Relaxed structures from a DFT study of interstitial As at the Σ19 (331)[1-10] symmetric tilt grain boundary in diamond-cubic Si

They can include metastable forms and reference structures, such as a clean host or a free molecule. Learned potentials proposed many of the starting structures, and made any amorphous part.

A periodic cell (AsSi156, net moment 1 μB), relaxed in r2SCAN:
157
Lattice="5.7745 8.3901 0 -5.7745 8.3901 0 0 0 32.5489" pbc="T T T"
Si -0.041 4.451 0.2
Si -1.965 5.783 0.207
Si 1.886 5.781 0.203
Si -1.961 12.841 0.2
Si 1.886 12.839 0.202
Si -0.038 14.173 0.207
Si -3.888 8.686 1.384
Si -0.039 8.688 1.384
Si 3.811 8.688 1.384
Si -1.964 7.42 1.846
Si 1.886 7.418 1.843
Si -0.037 15.81 1.846
Si -0.041 3.462 2.39
Si -1.961 11.852 2.39
Si 1.886 11.852 2.398
Si -3.888 10.557 2.772
Si -0.038 10.554 2.788
Si 3.81 10.554 2.788
Si -1.966 6.495 3.936
Si 1.886 6.492 3.936
Si -0.036 14.885 3.936
Si -0.043 5.163 4.073
Si 1.886 13.549 4.089
Si -1.959 13.553 4.073
Si -3.888 9.652 4.973
Si -0.038 9.651 4.998
Si 3.811 9.651 4.998
Si -1.966 8.337 5.365
Si 1.886 8.333 5.368
Si 5.739 8.337 5.365
Si -0.047 4.301 6.259
Si -1.956 12.691 6.259
Si 1.886 12.685 6.284
Si -1.964 2.986 6.613
Si 1.886 3.003 6.556
Si -0.039 11.376 6.613
Si -1.97 7.446 7.525
Si 1.886 7.439 7.526
Si -0.033 15.836 7.524
Si -3.888 6.106 7.818
Si -0.045 6.109 7.79
Si 3.817 6.109 7.79
Si -3.888 10.53 8.727
Si -0.04 10.508 8.808
Si 3.813 10.508 8.808
Si -0.017 0.812 9.068
Si -1.985 9.202 9.068
Si 1.886 9.179 9.088
Si -0.056 5.236 9.98
Si -1.946 13.626 9.98
Si 1.886 13.623 10.019
Si 1.886 3.933 10.258
Si -1.967 3.915 10.354
Si -0.035 12.305 10.354
Si -2.01 8.318 11.222
Si 1.886 8.287 11.243
Si 0.008 16.708 11.221
Si -0.091 7.02 11.521
Si 3.864 7.02 11.52
Si -3.889 6.948 11.644
Si 1.886 2.971 12.39
Si -1.969 3.036 12.554
Si -0.033 11.426 12.555
Si -0.049 1.701 12.742
Si -1.953 10.091 12.742
Si 1.886 10.081 12.731
Si -0.144 6.137 13.696
Si 3.915 6.137 13.695
As 1.885 4.897 13.807
Si -3.889 6.025 13.868
Si -1.953 4.71 14.261
Si -0.051 13.101 14.261
Si -0.03 0.755 14.845
Si -1.974 9.145 14.845
Si 1.886 9.138 14.832
Si -0.022 7.839 15.307
Si 3.793 7.837 15.308
Si -3.889 7.869 15.302
Si 1.893 5.623 16.064
Si -1.945 3.714 16.491
Si 1.886 10.773 16.479
Si -0.057 12.103 16.491
Si -0.058 2.33 16.551
Si -1.944 10.719 16.551
Si 1.886 3.538 16.971
Si -3.888 7.841 17.689
Si -0.026 7.787 17.689
Si 3.8 7.789 17.69
Si 1.886 9.107 18.117
Si -0.062 0.681 18.181
Si -1.939 9.069 18.181
Si -1.959 4.675 18.714
Si -0.043 13.065 18.713
Si 1.886 4.558 19.05
Si -0.02 5.94 19.148
Si 3.792 5.94 19.147
Si -3.889 5.975 19.102
Si 1.886 10.018 20.232
Si -0.048 1.62 20.286
Si -1.953 10.009 20.285
Si -1.966 2.971 20.407
Si -0.036 11.361 20.407
Si 1.887 2.892 20.649
Si -3.888 6.878 21.323
Si -0.039 6.871 21.347
Si 3.811 6.871 21.347
Si -1.957 8.182 21.722
Si 1.886 8.194 21.691
Si -0.045 16.572 21.721
Si -1.966 3.848 22.607
Si -0.036 12.239 22.607
Si 1.886 3.825 22.767
Si 1.886 13.553 22.945
Si -0.041 5.154 22.972
Si -1.961 13.544 22.972
Si 1.886 9.102 23.848
Si -0.04 0.707 23.874
Si -1.962 9.097 23.874
Si -0.038 10.433 24.14
Si 3.81 10.433 24.14
Si -3.888 10.404 24.24
Si -3.888 6.048 25.143
Si -0.043 6.045 25.158
Si 3.815 6.046 25.158
Si -1.963 7.377 25.445
Si 1.886 7.378 25.425
Si -0.039 15.767 25.445
Si -1.964 2.928 26.333
Si -0.038 11.318 26.333
Si 1.886 2.916 26.398
Si -0.04 4.234 26.684
Si -1.963 12.624 26.684
Si 1.886 12.628 26.67
Si -1.964 8.291 27.596
Si 1.886 8.29 27.58
Si -0.038 16.681 27.596
Si -3.888 9.599 28
Si -0.037 9.608 27.956
Si 3.81 9.608 27.956
Si -0.04 5.12 28.868
Si -1.962 13.51 28.868
Si 1.886 13.51 28.861
Si -1.963 6.452 29.021
Si 1.886 6.454 29.013
Si -0.039 14.842 29.021
Si -3.888 10.533 30.187
Si -0.038 10.533 30.16
Si 3.81 10.533 30.16
Si -0.041 3.439 30.565
Si -1.961 11.829 30.565
Si 1.886 11.83 30.56
Si -1.964 7.401 31.104
Si 1.886 7.401 31.1
Si -0.038 15.791 31.104
Si -3.888 8.668 31.569
Si -0.038 8.672 31.56
Si 3.811 8.672 31.56

A periodic cell (AsSi156, net moment 1 μB), relaxed in r2SCAN:
157
Lattice="5.7745 8.3901 0 -5.7745 8.3901 0 0 0 32.5489" pbc="T T T"
Si -1.925 5.937 0.003
Si 1.926 5.936 -0.001
Si 1.926 12.994 -0.001
Si 0.003 14.328 0.003
Si -3.848 8.842 1.18
Si 0.002 8.844 1.18
Si 3.852 8.844 1.18
Si -1.924 7.575 1.641
Si 1.927 7.574 1.639
Si 0.003 15.966 1.641
Si -0.001 3.618 2.187
Si -1.921 12.008 2.187
Si 1.926 12.008 2.195
Si -3.848 10.713 2.57
Si 0.002 10.71 2.584
Si 3.851 10.71 2.584
Si 1.926 6.65 3.732
Si -1.926 6.652 3.732
Si 0.004 15.042 3.732
Si -0.003 5.32 3.869
Si -1.919 13.71 3.869
Si 1.926 13.706 3.885
Si -3.848 9.811 4.772
Si 0.002 9.809 4.796
Si 3.852 9.809 4.796
Si 0.005 0.104 5.161
Si -1.926 8.495 5.161
Si 1.927 8.491 5.165
Si -0.006 4.461 6.056
Si 1.927 12.844 6.08
Si -1.916 12.851 6.056
Si -1.922 3.146 6.409
Si 1.926 3.163 6.356
Si 0.001 11.536 6.409
Si -1.929 7.605 7.322
Si 1.926 7.599 7.324
Si 0.007 15.995 7.322
Si -3.848 6.265 7.613
Si -0.004 6.268 7.59
Si 3.857 6.268 7.59
Si -3.849 10.7 8.53
Si -0.002 10.668 8.605
Si 3.854 10.668 8.605
Si 0.027 0.975 8.861
Si 1.926 9.341 8.884
Si -1.949 9.365 8.861
Si -0.009 5.399 9.781
Si -1.914 13.789 9.781
Si 1.926 13.781 9.814
Si -1.923 4.079 10.148
Si 1.926 4.089 10.077
Si 0.001 12.469 10.148
Si 0.043 0.086 11.011
Si 1.926 8.443 11.035
Si -1.966 8.477 11.011
Si -0.054 7.181 11.324
Si 3.906 7.181 11.325
Si -3.849 7.112 11.432
Si 1.925 3.186 12.244
Si -1.925 3.198 12.349
Si 0.002 11.588 12.349
Si 0.007 1.875 12.509
Si 1.926 10.246 12.514
Si -1.931 10.265 12.508
Si -0.051 6.275 13.49
Si 3.903 6.274 13.49
Si 1.926 5.056 13.633
Si -3.848 6.174 13.653
Si -1.897 4.893 14.036
Si -0.025 13.283 14.036
Si 0.03 0.923 14.608
Si -1.954 9.314 14.607
Si 1.925 9.303 14.615
Si -3.849 8.018 15.088
Si -0.008 8.023 15.066
Si 3.858 8.022 15.066
Si 1.913 5.746 15.826
Si -1.908 3.895 16.27
Si 1.927 10.93 16.267
Si -0.013 12.285 16.27
Si -0.075 2.432 16.359
Si -1.847 10.822 16.358
As 1.926 3.648 16.802
Si 0.029 7.927 17.447
Si 3.821 7.926 17.447
Si -3.849 7.987 17.474
Si 1.925 9.257 17.901
Si -0.035 0.798 17.991
Si -1.889 9.189 17.991
Si -1.922 4.821 18.506
Si -0.001 13.211 18.506
Si 1.925 4.726 18.897
Si -3.849 6.126 18.894
Si 0.01 6.099 18.925
Si 3.841 6.099 18.926
Si 1.926 10.162 20.019
Si -0.017 1.762 20.082
Si -1.907 10.153 20.082
Si -1.931 3.119 20.201
Si 0.008 11.509 20.201
Si 1.926 3.022 20.454
Si -3.849 7.026 21.116
Si 0.004 7.016 21.138
Si 3.847 7.015 21.138
Si -1.917 8.326 21.518
Si 1.925 8.344 21.485
Si -0.008 16.716 21.518
Si -1.928 3.996 22.401
Si 0.005 12.386 22.401
Si 1.925 3.973 22.565
Si 1.926 13.703 22.741
Si -0.002 5.302 22.766
Si -1.921 13.692 22.766
Si 1.926 9.25 23.642
Si -0.002 0.854 23.67
Si -1.921 9.244 23.67
Si 0.003 10.582 23.936
Si 3.849 10.582 23.936
Si -3.849 10.549 24.035
Si -3.849 6.197 24.938
Si -0.002 6.195 24.953
Si 3.854 6.195 24.953
Si -1.923 7.526 25.242
Si 1.926 7.528 25.22
Si 0 15.916 25.242
Si -1.925 3.078 26.128
Si 0.002 11.469 26.128
Si 1.926 3.066 26.193
Si 0.001 4.384 26.479
Si -1.923 12.774 26.479
Si 1.926 12.779 26.466
Si 0.002 0.052 27.392
Si -1.924 8.442 27.392
Si 1.926 8.441 27.375
Si -3.848 9.75 27.796
Si 0.003 9.76 27.752
Si 3.85 9.76 27.752
Si 0 5.272 28.663
Si -1.923 13.662 28.663
Si 1.926 13.662 28.657
Si -1.923 6.603 28.817
Si 1.926 6.605 28.809
Si 0.001 14.994 28.817
Si -3.848 10.686 29.982
Si 0.003 10.686 29.956
Si 3.85 10.686 29.956
Si -0.001 3.592 30.361
Si -1.921 11.982 30.361
Si 1.926 11.983 30.357
Si -1.924 7.554 30.9
Si 1.927 7.555 30.895
Si 0.002 15.945 30.9
Si -3.848 8.821 31.365
Si 0.002 8.825 31.356
Si 3.851 8.825 31.356
Si -0.001 4.605 32.546
Si -1.921 12.995 32.546

A periodic cell (AsSi156, net moment 0.6 μB), relaxed in r2SCAN:
157
Lattice="5.7745 8.3901 0 -5.7745 8.3901 0 0 0 32.5489" pbc="T T T"
Si -3.902 8.704 1.118
Si -0.051 8.709 1.131
Si 3.799 8.708 1.127
Si -1.978 7.44 1.586
Si 1.874 7.438 1.589
Si -0.053 15.826 1.589
Si -0.059 3.48 2.122
Si -1.98 11.87 2.134
Si 1.869 11.871 2.136
Si -3.908 10.572 2.502
Si -0.056 10.573 2.534
Si 3.792 10.572 2.528
Si -1.991 6.503 3.674
Si 1.861 6.502 3.68
Si -0.066 14.887 3.678
Si -0.068 5.17 3.812
Si -1.991 13.554 3.837
Si 1.861 13.556 3.835
Si -3.921 9.65 4.693
Si -0.067 9.661 4.744
Si 3.781 9.659 4.736
Si -1.997 8.345 5.1
Si 1.857 8.342 5.112
Si 5.706 8.34 5.101
Si -0.082 4.296 5.996
Si -2.005 12.677 6.03
Si 1.851 12.684 6.029
Si 1.833 2.971 6.294
Si -1.999 2.983 6.357
Si -0.075 11.375 6.371
Si -2.008 7.446 7.257
Si 1.847 7.441 7.27
Si -0.08 15.824 7.255
Si -0.085 6.111 7.518
Si -3.927 6.107 7.558
Si 3.774 6.108 7.553
Si -3.969 10.464 8.456
Si -0.085 10.501 8.569
Si 3.768 10.496 8.553
Si -0.109 0.744 8.849
Si -2.032 9.188 8.813
Si 1.845 9.169 8.845
Si -0.098 5.232 9.701
Si -2.011 13.605 9.745
Si 1.849 13.621 9.758
Si 1.836 3.909 9.905
Si -2.006 3.912 10.087
Si -0.076 12.312 10.103
Si 5.617 8.168 10.997
Si -2.064 8.308 10.971
Si 1.83 8.289 11.012
Si -0.133 7.017 11.247
Si -3.957 6.94 11.387
Si 3.686 6.88 11.421
Si 1.838 2.892 11.967
Si -1.987 3.056 12.291
Si -0.07 11.467 12.312
Si -0.092 1.63 12.381
Si -1.973 10.105 12.462
Si 1.858 10.124 12.461
Si -0.273 6.148 13.412
Si -3.977 6.069 13.618
As 0.877 4.123 13.69
Si 3.893 6.176 13.719
Si -2.078 4.774 13.987
Si -0.073 13.13 14.05
Si 0.13 0.934 14.574
Si -1.892 9.174 14.577
Si 1.986 9.204 14.564
Si 2.11 5.519 15.041
Si 0.111 7.845 15.022
Si -3.827 7.923 15.041
Si 4.001 8.073 15.043
Si 0.091 2.537 16.24
Si -1.895 3.799 16.216
Si 1.962 10.828 16.224
Si -1.865 10.789 16.258
Si 0.029 12.15 16.253
Si 2.052 3.791 16.621
Si -3.85 7.927 17.423
Si 0.042 7.866 17.414
Si 3.888 7.945 17.424
Si 0.027 0.857 17.883
Si -1.891 9.143 17.891
Si 1.943 9.187 17.867
Si -1.907 4.76 18.442
Si 0.02 13.147 18.457
Si 1.988 4.74 18.73
Si -3.832 6.063 18.839
Si 0.029 6.035 18.88
Si 3.9 6.091 18.883
Si 0.017 1.731 20.006
Si -1.895 10.089 19.996
Si 1.938 10.11 19.975
Si -1.914 3.063 20.14
Si 0.016 11.447 20.147
Si 1.958 3.014 20.302
Si -3.839 6.962 21.058
Si 0.011 6.956 21.078
Si 3.88 6.98 21.087
Si -1.909 8.268 21.446
Si 1.937 8.281 21.427
Si 0.021 16.682 21.45
Si -1.922 3.929 22.341
Si 0.007 12.318 22.346
Si 1.941 3.914 22.449
Si 0.006 5.232 22.695
Si -1.912 13.635 22.698
Si 1.929 13.633 22.679
Si 0.006 0.793 23.607
Si -1.923 9.173 23.602
Si 1.926 9.177 23.587
Si -3.843 10.494 23.943
Si 0.001 10.507 23.877
Si 3.849 10.509 23.874
Si -3.855 6.116 24.878
Si -0.006 6.112 24.886
Si 3.85 6.118 24.89
Si -1.929 7.444 25.17
Si 1.919 7.448 25.16
Si -0.004 15.841 25.172
Si -1.937 2.992 26.069
Si 1.916 2.986 26.115
Si -0.011 11.381 26.072
Si -0.012 4.299 26.413
Si -1.934 12.692 26.416
Si 1.913 12.692 26.405
Si -1.942 8.347 27.326
Si 1.908 8.347 27.318
Si -0.016 16.739 27.328
Si -3.866 9.66 27.719
Si -0.017 9.665 27.692
Si 3.831 9.665 27.691
Si -0.024 5.172 28.602
Si -1.948 13.562 28.605
Si 1.901 13.562 28.599
Si -1.948 6.505 28.752
Si 1.9 6.506 28.75
Si -0.025 14.895 28.753
Si -3.88 10.576 29.916
Si -0.03 10.575 29.901
Si 3.818 10.575 29.899
Si -0.033 3.482 30.295
Si -1.955 11.873 30.3
Si 1.893 11.873 30.295
Si -1.961 7.44 30.841
Si 1.888 7.44 30.842
Si -0.037 15.829 30.841
Si -3.887 8.705 31.302
Si -0.037 8.711 31.304
Si 3.813 8.711 31.302
Si -0.046 4.481 32.484
Si -1.97 5.813 32.488
Si 1.881 5.812 32.489
Si -1.967 12.871 32.492
Si 1.881 12.869 32.49
Si -0.044 14.203 32.489

A periodic cell (AsSi156, net moment 1 μB), relaxed in r2SCAN:
157
Lattice="5.7745 8.3901 0 -5.7745 8.3901 0 0 0 32.5489" pbc="T T T"
Si 0.04 4.471 0.047
Si -1.883 5.805 0.046
Si 1.966 5.802 0.046
Si -1.883 12.861 0.046
Si 1.968 12.861 0.047
Si 0.042 14.192 0.046
Si -3.807 8.698 1.232
Si 0.042 8.698 1.232
Si 3.892 8.699 1.234
Si -1.883 7.429 1.696
Si 1.965 7.429 1.692
Si 0.044 15.819 1.692
Si 0.041 3.471 2.238
Si -1.883 11.855 2.219
Si 1.968 11.861 2.238
Si -3.807 10.565 2.626
Si 0.042 10.565 2.626
Si 3.892 10.563 2.635
Si -1.883 6.493 3.785
Si 1.967 6.49 3.778
Si 0.042 14.88 3.778
Si 0.041 5.158 3.935
Si -1.883 13.544 3.895
Si 1.968 13.548 3.935
Si -3.807 9.65 4.829
Si 0.042 9.65 4.829
Si 3.892 9.65 4.843
Si -5.728 8.334 5.202
Si -1.882 8.335 5.212
Si 1.964 8.334 5.202
Si 0.042 4.285 6.127
Si -1.882 12.66 6.064
Si 1.969 12.675 6.127
Si 1.969 2.974 6.445
Si 0.042 11.365 6.445
Si -1.882 2.975 6.466
Si -1.882 7.434 7.37
Si 1.965 7.431 7.354
Si 0.046 15.82 7.354
Si 3.893 6.09 7.548
Si -3.804 6.099 7.653
Si 0.041 6.099 7.653
Si -3.806 10.486 8.636
Si 0.044 10.487 8.636
Si 3.893 10.489 8.661
Si 0.049 0.768 8.928
Si -1.881 9.16 8.945
Si 1.964 9.159 8.928
Si -1.881 13.578 9.696
Si 1.97 13.614 9.85
Si 0.043 5.224 9.85
Si 0.039 12.303 10.15
Si -1.881 3.911 10.195
Si 1.973 3.913 10.15
Si -1.881 8.264 11.109
Si 1.966 8.258 11.083
Si 0.047 16.648 11.082
Si 3.894 6.905 11.251
Si -3.804 6.943 11.474
Si 0.043 6.943 11.475
Si -1.88 3.04 12.395
Si 1.972 3.05 12.351
Si 0.041 11.44 12.35
Si 0.056 1.713 12.527
Si -1.881 10.103 12.548
Si 1.957 10.104 12.527
Si 3.895 6.001 13.387
Si -3.805 6.039 13.694
Si 0.045 6.039 13.694
Si 1.982 4.747 14.048
Si 0.033 13.138 14.047
Si -1.88 4.735 14.099
Si 0.066 0.793 14.631
Si 1.947 9.183 14.63
Si 3.893 7.888 14.693
Si -1.881 9.191 14.663
Si -3.801 7.899 15.118
Si 0.04 7.899 15.118
Si 0.052 2.423 16.297
Si -1.88 3.746 16.316
Si 2.005 3.821 16.311
Si 3.888 6.29 16.331
Si -1.881 10.825 16.317
Si 1.961 10.814 16.297
Si 0.007 12.213 16.311
Si -3.795 7.888 17.504
Si 0.035 7.888 17.504
Si 0.134 0.866 18.022
As 3.895 7.962 17.997
Si -1.881 9.199 17.976
Si 1.881 9.255 18.022
Si -1.88 4.741 18.528
Si 1.973 4.747 18.563
Si 0.042 13.137 18.563
Si -3.804 6.044 18.948
Si 0.044 6.044 18.948
Si 3.895 5.972 19.239
Si 0.061 1.736 20.139
Si -1.881 10.109 20.092
Si 1.952 10.126 20.138
Si -1.881 3.061 20.245
Si 1.981 3.072 20.295
Si 0.031 11.461 20.294
Si -3.802 6.948 21.166
Si 0.04 6.948 21.166
Si 3.893 6.912 21.376
Si -1.881 8.273 21.533
Si 1.963 8.262 21.558
Si 0.05 16.652 21.559
Si -1.881 3.92 22.45
Si 1.974 3.922 22.497
Si 0.039 12.312 22.496
Si 0.043 5.233 22.794
Si 1.97 13.623 22.794
Si -1.881 13.588 22.941
Si 0.047 0.774 23.713
Si -1.881 9.165 23.697
Si 1.964 9.164 23.713
Si -3.806 10.492 24.006
Si 0.043 10.492 24.005
Si 3.893 10.496 23.98
Si -3.804 6.106 24.992
Si 0.041 6.106 24.992
Si 3.893 6.099 25.09
Si -1.882 7.441 25.273
Si 1.964 7.437 25.289
Si 0.047 15.827 25.289
Si -1.882 2.98 26.177
Si 1.968 2.978 26.197
Si 0.043 11.369 26.197
Si 0.042 4.29 26.516
Si 1.969 12.68 26.516
Si -1.882 12.665 26.573
Si -5.728 8.339 27.441
Si -1.882 8.339 27.432
Si 1.964 8.339 27.441
Si -3.807 9.654 27.814
Si 0.042 9.654 27.814
Si 3.892 9.655 27.8
Si 0.041 5.162 28.708
Si -1.883 13.548 28.744
Si 1.968 13.552 28.708
Si -1.883 6.496 28.858
Si 1.967 6.494 28.864
Si 0.042 14.884 28.864
Si -3.807 10.567 30.017
Si 0.042 10.567 30.017
Si 3.892 10.566 30.008
Si 0.041 3.473 30.404
Si -1.883 11.859 30.421
Si 1.968 11.864 30.404
Si -1.883 7.432 30.948
Si 1.965 7.431 30.951
Si 0.044 15.821 30.951
Si -3.807 8.7 31.411
Si 0.042 8.7 31.411
Si 3.892 8.701 31.409

A periodic cell (AsSi156, net moment 1 μB), relaxed in r2SCAN:
157
Lattice="5.7745 8.3901 0 -5.7745 8.3901 0 0 0 32.5489" pbc="T T T"
Si -0.018 4.587 0.381
Si -1.942 5.922 0.379
Si 1.907 5.922 0.38
Si -1.943 12.977 0.386
Si 1.908 12.978 0.381
Si -0.018 14.312 0.382
Si -3.869 8.817 1.571
Si -0.019 8.818 1.571
Si 3.831 8.817 1.571
Si -1.944 7.545 2.033
Si 1.905 7.545 2.033
Si -0.019 15.935 2.035
Si -0.021 3.587 2.58
Si -1.946 11.977 2.587
Si 1.905 11.977 2.581
Si -3.872 10.677 2.98
Si -0.02 10.679 2.979
Si 3.83 10.678 2.981
Si -1.946 6.608 4.127
Si 1.903 6.608 4.128
Si -0.023 14.997 4.13
Si -0.022 5.272 4.283
Si -1.948 13.662 4.291
Si 1.904 13.662 4.284
Si -3.875 9.762 5.191
Si -0.022 9.765 5.189
Si 3.827 9.763 5.193
Si -0.025 0.051 5.569
Si -1.947 8.447 5.561
Si 1.902 8.444 5.565
Si -0.024 4.397 6.479
Si -1.952 12.787 6.489
Si 1.902 12.788 6.48
Si -1.948 3.086 6.819
Si 1.898 3.082 6.817
Si -0.024 11.477 6.814
Si -1.949 7.545 7.72
Si 1.899 7.54 7.725
Si -0.029 15.924 7.73
Si -3.87 6.209 8.01
Si -0.027 6.209 8.009
Si 3.819 6.204 8.031
Si -3.881 10.59 9.011
Si -0.027 10.601 9.009
Si 3.824 10.596 9.017
Si -0.031 0.867 9.306
Si -1.95 9.266 9.3
Si 1.897 9.267 9.298
Si -0.029 5.33 10.206
Si -1.961 13.705 10.234
Si 1.907 13.721 10.207
Si 1.881 4.003 10.543
Si -0.018 12.413 10.534
Si -1.947 4.013 10.55
Si -1.948 8.368 11.46
Si 1.89 8.361 11.454
Si -0.035 16.717 11.456
Si -3.866 7.041 11.835
Si -0.03 7.042 11.833
Si 3.804 7.049 11.849
Si 1.855 3.101 12.724
Si -0.014 11.545 12.72
Si -1.953 3.143 12.752
Si -0.066 1.757 12.889
Si -1.949 10.225 12.866
Si 1.902 10.195 12.883
Si 3.773 6.092 14.044
Si -3.852 6.167 14.057
Si -0.025 6.16 14.054
Si -1.941 4.844 14.442
Si 1.86 4.782 14.435
Si -0.013 13.233 14.443
Si 0.193 0.949 15.021
Si 1.862 9.317 14.993
Si -1.873 9.356 14.975
Si -0.047 8.046 15.457
Si -3.69 8.053 15.458
Si 2.637 7.317 15.845
As -0.666 15.744 15.923
Si -1.932 3.865 16.649
Si 1.912 10.929 16.65
Si -0.001 2.54 16.686
Si 1.921 3.877 16.666
Si -1.925 10.937 16.661
Si -0.008 12.271 16.659
Si -0.028 8.036 17.828
Si -3.826 8.052 17.835
Si 3.81 8.015 17.926
Si 0.002 0.909 18.323
Si -1.923 9.326 18.323
Si 1.881 9.321 18.308
Si -1.929 4.871 18.85
Si 1.919 4.877 18.861
Si 0.001 13.275 18.857
Si -3.847 6.185 19.243
Si -0.006 6.177 19.245
Si 3.843 6.155 19.317
Si -0.001 1.857 20.421
Si 1.92 10.246 20.414
Si -1.926 10.257 20.416
Si -1.928 3.189 20.558
Si 1.92 3.196 20.57
Si -0.001 11.591 20.566
Si -3.852 7.086 21.464
Si -0.008 7.083 21.464
Si 3.845 7.084 21.508
Si -1.929 8.408 21.841
Si 1.915 8.402 21.847
Si -0.002 0.013 21.851
Si -1.932 4.056 22.758
Si 1.918 4.058 22.769
Si -0.004 12.451 22.767
Si -0.008 5.37 23.096
Si -1.932 13.754 23.12
Si 1.921 13.763 23.096
Si -0.006 0.909 24.011
Si -1.932 9.299 24.006
Si 1.914 9.3 24.008
Si -3.857 10.633 24.296
Si -0.008 10.634 24.295
Si 3.841 10.631 24.29
Si -3.857 6.24 25.297
Si -0.011 6.239 25.297
Si 3.841 6.238 25.313
Si -1.934 7.574 25.585
Si 1.914 7.572 25.585
Si -0.008 15.962 25.588
Si -1.936 3.111 26.491
Si 1.915 3.112 26.495
Si -0.011 11.503 26.494
Si -0.011 4.423 26.827
Si -1.936 12.812 26.838
Si 1.915 12.814 26.827
Si -0.011 0.076 27.75
Si -1.936 8.467 27.747
Si 1.912 8.466 27.747
Si -3.861 9.786 28.121
Si -0.012 9.786 28.119
Si 3.838 9.785 28.117
Si -0.014 5.289 29.026
Si -1.938 13.678 29.034
Si 1.912 13.679 29.027
Si -1.938 6.626 29.181
Si 1.911 6.625 29.182
Si -0.013 15.015 29.184
Si -3.864 10.689 30.335
Si -0.015 10.689 30.334
Si 3.835 10.689 30.332
Si -0.015 3.598 30.727
Si -1.94 11.987 30.733
Si 1.91 11.988 30.727
Si -1.941 7.552 31.279
Si 1.909 7.552 31.28
Si -0.016 15.941 31.281
Si -3.866 8.824 31.743
Si -0.016 8.824 31.742
Si 3.834 8.824 31.742

A periodic cell (AsSi156, net moment 1 μB), relaxed in r2SCAN:
157
Lattice="5.7745 8.3901 0 -5.7745 8.3901 0 0 0 32.5489" pbc="T T T"
Si -0.002 4.578 0.003
Si 1.925 5.909 0
Si -1.922 12.968 0.003
Si 1.925 12.967 0.001
Si -3.849 8.794 1.181
Si 0.001 8.798 1.193
Si 3.85 8.798 1.193
Si -1.925 7.527 1.648
Si 0.001 15.918 1.648
Si 1.925 7.527 1.653
Si -0.002 3.564 2.187
Si -1.922 11.955 2.187
Si 1.925 11.955 2.192
Si -3.849 10.658 2.564
Si 0.002 10.659 2.592
Si 3.849 10.659 2.592
Si -1.924 6.576 3.731
Si 1.925 6.578 3.739
Si 0 14.967 3.731
Si -0.001 5.245 3.884
Si -1.923 13.635 3.884
Si 1.925 13.635 3.891
Si -3.849 9.722 4.749
Si 0.002 9.732 4.796
Si 3.849 9.732 4.796
Si 0.001 0.024 5.156
Si -1.925 8.415 5.156
Si 1.926 8.414 5.173
Si 0 4.357 6.068
Si -1.924 12.747 6.068
Si 1.925 12.752 6.082
Si 1.925 3.038 6.35
Si -1.925 3.052 6.42
Si 0.001 11.442 6.42
Si -1.923 7.499 7.307
Si 1.925 7.501 7.328
Si 0 15.889 7.307
Si -3.849 6.17 7.61
Si -0.003 6.168 7.595
Si 3.854 6.168 7.595
Si -3.849 10.522 8.506
Si 0.002 10.556 8.612
Si 3.849 10.556 8.612
Si -0.002 0.829 8.877
Si -1.922 9.219 8.877
Si 1.925 9.224 8.906
Si -0.001 5.275 9.782
Si -1.922 13.665 9.782
Si 1.926 13.676 9.808
Si 1.925 3.942 9.976
Si -1.927 3.971 10.147
Si 0.004 12.361 10.147
Si -1.917 8.302 11.03
Si -0.007 16.693 11.03
Si 1.925 8.319 11.064
Si -3.849 7.001 11.431
Si 0.002 6.992 11.408
Si 3.849 6.992 11.408
Si 1.925 3.005 12.09
Si -1.929 3.095 12.348
Si 0.006 11.485 12.348
Si -0.014 1.738 12.468
Si -1.91 10.128 12.469
Si 1.926 10.14 12.527
Si 0.017 6.069 13.61
Si 3.834 6.069 13.61
Si 1.925 4.681 13.673
Si -3.849 6.102 13.653
Si -1.921 4.8 14.041
Si -0.003 13.19 14.041
Si -0.033 0.793 14.572
Si -1.89 9.183 14.572
Si 1.926 9.233 14.646
Si 0.019 7.91 15.088
Si 3.832 7.91 15.088
Si -3.849 7.966 15.071
Si 1.926 3.566 15.703
Si -0.044 2.446 16.199
Si -1.88 10.836 16.199
Si -1.912 3.856 16.273
Si 1.926 10.906 16.281
Si -0.011 12.247 16.273
As 1.927 5.597 16.731
Si -3.849 7.997 17.457
Si -0.017 8.011 17.487
Si 3.868 8.011 17.487
Si 0.026 0.906 17.925
Si -1.95 9.296 17.925
Si 1.925 9.28 17.934
Si -1.906 4.861 18.507
Si -0.018 13.251 18.507
Si -3.849 6.152 18.892
Si 1.925 5.076 18.973
Si -0.081 6.266 19.067
Si 3.931 6.266 19.067
Si -0.001 1.845 20.03
Si -1.922 10.235 20.03
Si 1.926 10.223 20.035
Si -1.927 3.175 20.201
Si 0.004 11.565 20.201
Si 1.926 3.147 20.291
Si -3.849 7.085 21.114
Si -0.056 7.158 21.235
Si 3.907 7.158 21.235
Si 1.926 8.421 21.516
Si -5.728 8.454 21.536
Si -1.97 8.454 21.536
Si -1.925 4.053 22.402
Si 0.002 12.443 22.402
Si 1.926 4.064 22.46
Si 1.926 13.758 22.736
Si -0.01 5.371 22.77
Si -1.913 13.761 22.77
Si 0.025 0.949 23.687
Si -1.948 9.339 23.687
Si 1.926 9.316 23.668
Si -0.002 10.643 23.945
Si 3.853 10.643 23.945
Si -3.849 10.675 24.012
Si -3.849 6.24 24.937
Si -0.004 6.242 24.961
Si 3.855 6.242 24.961
Si -1.93 7.579 25.227
Si 1.926 7.574 25.227
Si 0.006 15.97 25.227
Si -1.924 3.12 26.141
Si 0 11.51 26.141
Si 1.925 3.138 26.188
Si -0.007 4.434 26.493
Si -1.917 12.825 26.493
Si 1.925 12.818 26.469
Si 0.003 0.078 27.387
Si -1.927 8.468 27.387
Si 1.926 8.465 27.386
Si -3.849 9.785 27.773
Si 0.001 9.783 27.754
Si 3.85 9.783 27.754
Si -0.004 5.294 28.68
Si -1.92 13.684 28.68
Si 1.925 13.679 28.664
Si -1.927 6.626 28.816
Si 1.925 6.623 28.817
Si 0.003 15.016 28.816
Si -3.849 10.686 29.976
Si 0.001 10.683 29.965
Si 3.85 10.683 29.965
Si -0.001 3.591 30.361
Si -1.923 11.981 30.361
Si 1.925 11.981 30.354
Si -1.925 7.549 30.906
Si 1.925 7.547 30.91
Si 0.002 15.939 30.906
Si -3.849 8.815 31.366
Si 0.001 8.817 31.369
Si 3.85 8.817 31.369
Si -1.926 5.91 32.544
Si 0.002 14.3 32.544
